Relaxed crystal structures

YCuO3 (Cmme), relaxed in r2SCAN+U:
{"group": "Cmme", "cell": {"a": 5.329, "b": 5.736, "c": 8.018}, "sites": [["Y", "4g", 0, 0.25, 0.1408], ["Cu", "4d", 0, 0, 0.5], ["O", "4a", 0.25, 0, 0], ["O", "8l", 0.25, 0, 0.3442]]}

YCuO2 (P2/c), relaxed in r2SCAN+U:
{"group": "P2/n", "cell": {"a": 4.214, "b": 7.821, "c": 3.518, "beta": 92.24}, "sites": [["Y", "2f", 0.25, 0.1394, 0.75], ["Cu", "2c", 0, 0.5, 0], ["O", "2e", 0.25, -0.0479, 0.25], ["O", "2e", 0.25, 0.3335, 0.25]]}

YOF (P4/nmm), relaxed in r2SCAN+U:
{"group": "P4/nmm", "origin": 2, "cell": {"a": 3.833, "c": 5.45}, "sites": [["Y", "2c", 0.25, 0.25, 0.2113], ["O", "2a", 0.75, 0.25, 0], ["F", "2b", 0.75, 0.25, 0.5]]}
